Relaxed surfaces of ScHf6N8 (Fm-3m)

Miller indices refer to the conventional cell with roughly a = 9.0 Å. A slab's termination, or an adsorbate's site, needn't be the most stable one. Unless it was free, the lattice is the bulk crystal's, which may come from another functional.

A (100) slab (18 Hf, 24 N and 3 Sc atoms), relaxed in r2SCAN with the first 15 atoms held:
45
Lattice="6.3424 0 0 0 6.3424 0 0 0 26.2793" pbc="T T F"
N 3.171 3.171 11.985
N 0 0 12.12
N 3.171 0 12.052
Hf 1.586 1.586 12.052
Hf 4.757 1.586 12.052
N 0 3.171 12.052
Hf 1.586 4.757 12.052
Hf 4.757 4.757 12.052
Sc 0 0 14.295
Hf 3.171 0 14.295
N 1.538 1.538 14.295
N 4.804 1.538 14.295
Hf 0 3.171 14.295
N 1.538 4.804 14.295
N 4.804 4.804 14.295
N 0 0 7.359
N 3.171 0 7.548
N 0 3.171 7.548
N 3.171 3.171 7.526
Hf 1.56 1.56 7.694
Hf 4.783 1.56 7.694
Hf 1.56 4.783 7.694
Hf 4.783 4.783 7.694
Hf 3.171 0 9.837
N 1.626 1.626 9.763
N 4.716 1.626 9.763
Hf 0 3.171 9.837
Sc 3.171 3.171 9.826
N 1.626 4.716 9.763
N 4.716 4.716 9.763
N 0 0 16.44
N 3.171 0 16.608
Hf 1.586 1.586 16.554
Hf 4.756 1.586 16.554
N 0 3.171 16.608
N 3.171 3.171 16.611
Hf 1.586 4.756 16.554
Hf 4.756 4.756 16.554
Hf 3.171 0 18.745
N 1.658 1.658 18.708
N 4.685 1.658 18.708
Hf 0 3.171 18.745
N 1.658 4.685 18.708
N 4.685 4.685 18.708
Sc 3.171 3.171 18.798
